Relaxed crystal structures

Bi2MgO6 (P-31m), relaxed in HSE06:
{"group": "P-31m", "cell": {"a": 5.411, "c": 4.548}, "sites": [["Mg", "1a", 0, 0, 0], ["Bi", "2d", "1/3", "2/3", 0.5], ["O", "6k", 0.3429, 0, 0.2573]]}
